Relaxed structures: Pm-3m Ca3BiN(100) on R-3c Al2O3(01-12)

2 cells of Ca3BiN(100) on 2 of Al2O3(01-12), with [001] along [01-1-1]; the film is strained by +4.9% and −2.6% in the plane and −0.2% along its normal. The learned potential PET-MAD placed the film on the substrate, for up to three pairs of terminations. DFT then relaxed up to 6 Å on each side of the interface, with the rest of the substrate held and the rest of the film rigid, and the same atoms of each slab alone.

The interface (40 Al, 10 Bi, 30 Ca, 10 N and 60 O atoms), relaxed in r2SCAN+rVV10:
150
Lattice="0 5.1145 0 -9.4981 0 0 0 0 56" pbc="T T F"
O -6.357 1.017 7.021
O -1.608 1.017 7.021
O -5.515 3.575 7.022
O -0.766 3.575 7.022
Al -4.884 0.123 7.429
Al -0.135 0.123 7.429
Al -6.988 2.68 7.429
Al -2.239 2.68 7.429
O -8.568 1.597 7.935
O -3.819 1.597 7.935
O -8.053 4.154 7.935
O -3.304 4.154 7.935
Al -7.141 0.474 8.71
Al -2.392 0.474 8.71
Al -9.48 3.032 8.711
Al -4.731 3.032 8.711
O -6.388 2.291 9.16
O -1.639 2.291 9.16
O -5.484 4.849 9.161
O -0.735 4.849 9.161
O -7.86 0.562 10.436
O -3.111 0.562 10.436
O -8.762 3.118 10.437
O -4.013 3.118 10.437
Al -7.122 2.348 10.822
Al -2.373 2.348 10.822
Al -4.75 4.905 10.823
Al -0.001 4.905 10.823
O -5.669 1.233 11.53
O -0.92 1.233 11.53
O -6.203 3.791 11.53
O -1.454 3.791 11.53
Al -7.124 0.119 12.238
Al -2.375 0.119 12.238
Al -4.749 2.676 12.238
Al 0 2.676 12.238
O -7.851 1.909 12.594
O -3.102 1.909 12.594
O -8.771 4.466 12.594
O -4.022 4.466 12.594
O -6.396 0.206 13.939
O -1.647 0.206 13.939
O -5.476 2.763 13.939
O -0.727 2.763 13.939
Al -7.124 1.996 14.294
Al -2.375 1.996 14.294
Al -4.749 4.553 14.294
Al 0 4.553 14.294
O -8.578 0.881 15.002
O -3.829 0.881 15.002
O -8.044 3.438 15.002
O -3.295 3.438 15.002
Al -4.749 2.323 15.71
Al 0 2.323 15.71
Al -7.124 4.881 15.71
Al -2.375 4.881 15.71
O -6.396 1.556 16.065
O -1.647 1.556 16.065
O -5.476 4.114 16.065
O -0.727 4.114 16.065
O -8.771 2.411 17.411
O -4.022 2.411 17.411
O -7.851 4.968 17.411
O -3.102 4.968 17.411
Al -7.124 1.643 17.766
Al -2.375 1.643 17.766
Al -4.749 4.201 17.766
Al 0 4.201 17.766
O -0.918 0.535 18.449
O -5.67 0.525 18.461
O -6.201 3.079 18.463
O -1.455 3.089 18.46
Al -4.743 1.965 19.174
Al -0.008 1.974 19.172
Al -7.126 4.513 19.164
Al -2.369 4.533 19.186
O -7.858 1.191 19.551
O -3.12 1.198 19.568
O -4.009 3.747 19.571
O -8.771 3.757 19.571
O -5.495 2.013 20.848
O -0.74 2.04 20.839
O -6.35 4.577 20.83
O -1.665 4.637 20.838
Al -7.13 1.258 21.239
Al -2.381 1.214 21.313
Al -4.632 3.836 21.307
Al -0.114 3.868 21.274
O -8.551 0.142 22.014
O -8.026 2.673 22.025
O -3.82 0.158 22.119
O -3.329 2.655 22.113
Al -4.881 1.615 22.539
Al -0.047 1.668 22.52
Al -7.046 4.157 22.467
O -6.325 0.662 23.041
O -1.516 0.813 23.017
O -5.576 3.271 23.004
O -0.711 3.306 22.992
Al -2.257 4.235 23.166
Ca -2.28 1.795 24.944
N -2.864 4.162 24.877
Ca -5.041 4.364 24.911
Bi -5.155 1.754 27.106
Ca -2.517 4.289 27.204
Bi -0.281 1.722 27.368
Ca -7.676 4.285 27.368
Ca -2.747 1.732 29.628
N -7.486 4.285 29.638
Ca -5.089 4.287 29.559
Ca -7.469 1.729 29.678
N -2.74 4.289 29.652
Ca -0.384 4.288 29.745
Bi -5.113 1.73 32.081
Bi -0.364 1.73 32.081
Ca -7.488 4.288 32.081
Ca -2.739 4.288 32.081
Ca -7.488 1.73 34.514
Ca -2.739 1.73 34.514
N -7.488 4.288 34.514
Ca -5.113 4.288 34.514
N -2.739 4.288 34.514
Ca -0.364 4.288 34.514
Bi -5.113 1.73 36.947
Bi -0.364 1.73 36.947
Ca -7.488 4.288 36.947
Ca -2.739 4.288 36.947
Ca -7.488 1.73 39.379
Ca -2.739 1.73 39.379
N -7.488 4.288 39.379
Ca -5.113 4.288 39.379
N -2.739 4.288 39.379
Ca -0.364 4.288 39.379
Bi -5.113 1.73 41.812
Bi -0.364 1.73 41.812
Ca -7.488 4.288 41.812
Ca -2.739 4.288 41.812
Ca -5.133 4.286 44.127
Ca -2.718 1.731 44.228
N -7.496 4.285 44.198
Ca -7.502 1.731 44.253
N -2.73 4.287 44.262
Ca -0.337 4.286 44.339
Bi -5.054 1.729 46.488
Ca -2.939 4.288 46.546
Ca -7.164 4.281 46.699
Bi -0.438 1.73 46.857
Ca -7.085 1.713 48.973
N -7.536 4.303 48.961
Ca -0.127 4.286 48.981

The strained slab of Pm-3m Ca3BiN(100) alone (10 Bi, 30 Ca and 10 N atoms), relaxed in r2SCAN+rVV10:
50
Lattice="0 5.1145 0 -9.4981 0 0 0 0 38.4" pbc="T T F"
Ca -2.412 1.631 7.17
Ca -4.967 4.309 7.231
N -2.886 4.435 7.192
Bi -5.241 1.756 9.317
Ca -2.469 4.262 9.447
Bi -0.344 1.725 9.627
Ca -7.734 4.287 9.609
Ca -5.135 4.29 11.8
Ca -7.529 1.733 11.929
Ca -2.788 1.728 11.883
N -7.532 4.291 11.888
N -2.792 4.287 11.918
Ca -0.43 4.29 12.006
Bi -5.165 1.732 14.334
Bi -0.416 1.732 14.334
Ca -7.54 4.289 14.334
Ca -2.791 4.289 14.334
Ca -7.54 1.732 16.766
Ca -2.791 1.732 16.766
N -7.54 4.289 16.766
Ca -5.165 4.289 16.766
N -2.791 4.289 16.766
Ca -0.416 4.289 16.766
Bi -5.165 1.732 19.199
Bi -0.416 1.732 19.199
Ca -7.54 4.289 19.199
Ca -2.791 4.289 19.199
Ca -7.54 1.732 21.632
Ca -2.791 1.732 21.632
N -7.54 4.289 21.632
Ca -5.165 4.289 21.632
N -2.791 4.289 21.632
Ca -0.416 4.289 21.632
Bi -5.165 1.732 24.065
Bi -0.416 1.732 24.065
Ca -7.54 4.289 24.065
Ca -2.791 4.289 24.065
Ca -5.185 4.287 26.38
Ca -7.554 1.732 26.506
Ca -2.77 1.732 26.48
N -7.548 4.286 26.451
N -2.782 4.288 26.515
Ca -0.389 4.287 26.592
Bi -5.106 1.73 28.741
Ca -2.991 4.289 28.799
Ca -7.216 4.282 28.951
Bi -0.49 1.731 29.109
Ca -7.137 1.714 31.226
N -7.588 4.304 31.213
Ca -0.179 4.287 31.234

The interface (40 Al, 10 Bi, 30 Ca, 10 N and 60 O atoms), relaxed in r2SCAN+rVV10:
150
Lattice="0 5.1145 0 -9.4981 0 0 0 0 56" pbc="T T F"
O -6.357 1.017 6.871
O -1.608 1.017 6.871
O -5.515 3.575 6.873
O -0.766 3.575 6.873
Al -4.884 0.123 7.28
Al -0.135 0.123 7.28
Al -6.988 2.68 7.28
Al -2.239 2.68 7.28
O -8.568 1.597 7.786
O -3.819 1.597 7.786
O -8.053 4.154 7.786
O -3.304 4.154 7.786
Al -7.141 0.474 8.561
Al -2.392 0.474 8.561
Al -9.48 3.032 8.562
Al -4.731 3.032 8.562
O -6.388 2.291 9.01
O -1.639 2.291 9.01
O -5.484 4.849 9.011
O -0.735 4.849 9.011
O -7.86 0.562 10.287
O -3.111 0.562 10.287
O -8.762 3.118 10.288
O -4.013 3.118 10.288
Al -7.122 2.348 10.673
Al -2.373 2.348 10.673
Al -4.75 4.905 10.674
Al -0.001 4.905 10.674
O -5.669 1.233 11.381
O -0.92 1.233 11.381
O -6.203 3.791 11.381
O -1.454 3.791 11.381
Al -7.124 0.119 12.089
Al -2.375 0.119 12.089
Al -4.749 2.676 12.089
Al 0 2.676 12.089
O -7.851 1.909 12.444
O -3.102 1.909 12.444
O -8.771 4.466 12.444
O -4.022 4.466 12.444
O -6.396 0.206 13.79
O -1.647 0.206 13.79
O -5.476 2.763 13.79
O -0.727 2.763 13.79
Al -7.124 1.996 14.145
Al -2.375 1.996 14.145
Al -4.749 4.553 14.145
Al 0 4.553 14.145
O -8.578 0.881 14.853
O -3.829 0.881 14.853
O -8.044 3.438 14.853
O -3.295 3.438 14.853
Al -4.749 2.323 15.561
Al 0 2.323 15.561
Al -7.124 4.881 15.561
Al -2.375 4.881 15.561
O -6.396 1.556 15.916
O -1.647 1.556 15.916
O -5.476 4.114 15.916
O -0.727 4.114 15.916
O -8.771 2.411 17.261
O -4.022 2.411 17.261
O -7.851 4.968 17.261
O -3.102 4.968 17.261
Al -7.124 1.643 17.617
Al -2.375 1.643 17.617
Al -4.749 4.201 17.617
Al 0 4.201 17.617
O -5.671 0.526 18.307
O -0.918 0.527 18.322
O -6.205 3.082 18.307
O -1.455 3.09 18.313
Al -4.748 1.964 19.025
Al 0 1.975 19.012
Al -7.124 4.521 19.016
Al -2.379 4.527 19.042
O -7.859 1.204 19.413
O -3.102 1.202 19.397
O -4.01 3.746 19.415
O -8.775 3.76 19.408
O -5.456 2.012 20.695
O -0.766 2.061 20.679
O -6.39 4.568 20.671
O -1.659 4.604 20.744
Al -7.085 1.284 21.111
Al -2.431 1.292 21.123
Al -4.732 3.792 21.147
Al -0.032 3.86 21.113
O -3.821 0.174 21.835
O -8.593 0.142 21.863
O -8.084 2.714 21.872
O -3.298 2.71 21.951
Al -0.071 1.635 22.309
Al -7.012 4.186 22.38
Al -4.874 1.592 22.582
Al -2.335 4.257 22.573
O -6.425 0.738 22.799
O -5.567 3.279 22.799
O -1.543 0.811 22.866
O -0.783 3.285 22.924
Ca -1.842 2.2 24.783
Bi -3.845 4.854 25.063
Ca -4.112 2.297 27.033
N -1.489 2.29 27.194
Ca -6.236 4.866 27.258
Ca -1.682 4.841 27.377
N -6.381 2.227 27.47
Ca -8.659 2.291 27.471
Ca -1.661 2.28 29.709
Bi -8.711 4.835 29.675
Ca -6.247 2.275 29.751
Bi -3.956 4.83 29.767
Ca -8.706 2.275 32.155
N -6.332 2.275 32.155
Ca -3.957 2.275 32.155
N -1.583 2.275 32.155
Ca -6.332 4.832 32.155
Ca -1.583 4.832 32.155
Ca -6.332 2.275 34.587
Ca -1.583 2.275 34.587
Bi -8.706 4.832 34.587
Bi -3.957 4.832 34.587
Ca -8.706 2.275 37.02
N -6.332 2.275 37.02
Ca -3.957 2.275 37.02
N -1.583 2.275 37.02
Ca -6.332 4.832 37.02
Ca -1.583 4.832 37.02
Ca -6.332 2.275 39.453
Ca -1.583 2.275 39.453
Bi -8.706 4.832 39.453
Bi -3.957 4.832 39.453
Ca -8.706 2.275 41.886
N -6.332 2.275 41.886
Ca -3.957 2.275 41.886
N -1.583 2.275 41.886
Ca -6.332 4.832 41.886
Ca -1.583 4.832 41.886
Ca -6.426 2.274 44.33
Ca -1.476 2.271 44.301
Bi -8.715 4.83 44.253
Bi -3.962 4.832 44.342
Ca -3.903 2.274 46.486
N -1.625 2.26 46.599
Ca -6.456 4.834 46.688
N -6.225 2.273 46.837
Ca -1.46 4.839 46.881
Ca -8.871 2.275 47.058
Ca -6.54 2.278 49.112
Bi -8.439 4.831 49.165

The strained slab of Pm-3m Ca3BiN(100) alone (10 Bi, 30 Ca and 10 N atoms), relaxed in r2SCAN+rVV10:
50
Lattice="0 5.1145 0 -9.4981 0 0 0 0 38.4" pbc="T T F"
Ca -1.838 2.282 7.081
Bi -3.737 4.843 7.058
Ca -4.151 2.295 9.14
N -1.504 2.277 9.359
Ca -6.212 4.877 9.403
Ca -1.737 4.845 9.544
N -6.397 2.224 9.634
Ca -8.672 2.285 9.704
Ca -6.241 2.277 11.926
Ca -1.693 2.278 11.899
Bi -8.729 4.831 11.86
Bi -3.974 4.83 11.955
Ca -8.724 2.274 14.335
N -6.349 2.274 14.335
Ca -3.975 2.274 14.335
N -1.6 2.274 14.335
Ca -6.349 4.831 14.335
Ca -1.6 4.831 14.335
Ca -6.349 2.274 16.767
Ca -1.6 2.274 16.767
Bi -8.724 4.831 16.767
Bi -3.975 4.831 16.767
Ca -8.724 2.274 19.2
N -6.349 2.274 19.2
Ca -3.975 2.274 19.2
N -1.6 2.274 19.2
Ca -6.349 4.831 19.2
Ca -1.6 4.831 19.2
Ca -6.349 2.274 21.633
Ca -1.6 2.274 21.633
Bi -8.724 4.831 21.633
Bi -3.975 4.831 21.633
Ca -8.724 2.274 24.066
N -6.349 2.274 24.066
Ca -3.975 2.274 24.066
N -1.6 2.274 24.066
Ca -6.349 4.831 24.066
Ca -1.6 4.831 24.066
Bi -8.732 4.829 26.433
Ca -6.443 2.273 26.51
Ca -1.494 2.27 26.482
Bi -3.98 4.831 26.522
Ca -3.921 2.273 28.666
N -1.643 2.259 28.78
Ca -6.474 4.833 28.868
N -6.243 2.272 29.018
Ca -1.478 4.838 29.061
Ca -8.889 2.274 29.238
Ca -6.557 2.277 31.292
Bi -8.457 4.83 31.346
